Relaxed structures from a DFT study of the gas-phase ligand exchange Ga(CH3)3 + Al(C2H5)3 → Ga(C2H5)(CH3)2 + Al(C2H5)2(CH3)

They can include metastable forms and fragments. Learned potentials proposed many of the starting structures.

A free molecule (4 C, 1 Ga and 11 H atoms, singlet), relaxed in ωB97X-D3(BJ):
16
pbc="F F F"
Ga -0.473 0.055 -0.433
C 0.582 0.967 0.968
H 1.042 1.862 0.509
H -0.123 1.371 1.718
C 1.649 0.096 1.64
H 2.222 0.644 2.408
H 2.375 -0.293 0.908
H 1.202 -0.783 2.134
C -0.059 -1.826 -0.863
H -0.734 -2.257 -1.617
H -0.109 -2.451 0.045
H 0.975 -1.909 -1.239
C -1.914 1.002 -1.392
H -2.882 0.508 -1.203
H -2.007 2.059 -1.101
H -1.746 0.955 -2.481

The products' complex (1 Al, 9 C, 1 Ga and 24 H atoms, singlet), relaxed in ωB97X-D3(BJ):
35
pbc="F F F"
Ga -1.292 -0.532 -0.436
C -0.955 1.484 0.317
H -1.718 1.755 -0.432
H -1.415 1.596 1.309
H -0.215 2.299 0.194
C 0.323 -1.686 0.458
H 1.429 -1.744 0.489
H -0.045 -2.054 1.426
H 0.079 -2.44 -0.309
C -2.886 -1.118 0.554
H -2.751 -0.975 1.638
H -3.093 -2.185 0.376
H -3.779 -0.551 0.246
Al 0.844 0.378 0.593
C -1.041 -0.547 -2.398
H -1.581 -1.422 -2.8
H 0.025 -0.721 -2.62
C -1.518 0.729 -3.101
H -2.58 0.943 -2.888
H -0.941 1.61 -2.773
H -1.417 0.669 -4.198
C 2.093 0.844 -0.85
H 1.526 1.137 -1.752
H 2.641 1.756 -0.544
C 3.101 -0.258 -1.215
H 2.593 -1.153 -1.613
H 3.684 -0.587 -0.337
H 3.83 0.061 -1.979
C 1.27 0.651 2.488
H 1.427 1.737 2.635
H 2.256 0.195 2.697
C 0.238 0.139 3.504
H -0.763 0.568 3.324
H 0.123 -0.957 3.451
H 0.507 0.381 4.546

An intermediate (1 Al, 9 C, 1 Ga and 24 H atoms, singlet), relaxed in ωB97X-D3(BJ):
35
pbc="F F F"
Ga 0.254 -1.435 -1.148
C 0.251 -3.333 -0.634
H 1.271 -3.748 -0.606
H -0.21 -3.492 0.353
H -0.321 -3.918 -1.373
C -1.868 -0.91 -0.92
H -2.542 -0.034 -0.995
H -2.317 -1.607 -0.198
H -1.959 -1.356 -1.924
C 0.892 -0.746 -2.881
H 1.943 -1.034 -3.047
H 0.832 0.351 -2.936
H 0.303 -1.16 -3.715
Al -0.721 0.524 0.13
C -1.515 0.613 1.919
H -2.551 0.982 1.796
H -1.616 -0.383 2.384
C -0.746 1.562 2.853
H 0.278 1.201 3.049
H -1.231 1.688 3.836
H -0.648 2.57 2.413
C 1.247 -0.32 0.432
H 1.287 0.748 0.737
H 2.145 -0.354 -0.21
C 1.451 -1.191 1.679
H 1.703 -2.225 1.405
H 2.267 -0.81 2.315
H 0.543 -1.236 2.298
C -0.554 2.155 -0.96
H -1.366 2.84 -0.648
H -0.771 1.917 -2.017
C 0.792 2.89 -0.867
H 1.622 2.263 -1.237
H 0.813 3.825 -1.454
H 1.04 3.163 0.174

An intermediate (1 Al, 9 C, 1 Ga and 24 H atoms, singlet), relaxed in ωB97X-D3(BJ):
35
pbc="F F F"
Ga -0.878 -0.821 1.362
C -0.204 -2.308 2.458
H 0.859 -2.514 2.262
H -0.77 -3.235 2.279
H -0.309 -2.06 3.527
C -2.693 -0.062 1.497
H -3.453 -0.843 1.329
H -2.873 0.362 2.498
H -2.861 0.735 0.758
C 0.583 0.755 1.766
H 1.511 0.27 2.1
H 0.85 1.778 1.434
H -0.036 0.958 2.655
Al 0.396 0.554 -0.341
C -0.54 -1.346 -0.73
H -1.59 -1.69 -0.694
H -0.569 -0.787 -1.69
C 0.402 -2.547 -0.889
H 0.188 -3.114 -1.81
H 0.306 -3.245 -0.045
H 1.456 -2.235 -0.931
C 2.253 0.374 -0.95
H 2.268 -0.001 -1.991
H 2.783 -0.392 -0.355
C 3.016 1.707 -0.874
H 3.056 2.096 0.159
H 4.06 1.623 -1.221
H 2.533 2.486 -1.487
C -0.764 2.003 -0.998
H -1.367 2.398 -0.16
H -0.107 2.843 -1.297
C -1.69 1.642 -2.168
H -2.278 2.502 -2.532
H -1.125 1.255 -3.035
H -2.413 0.858 -1.884
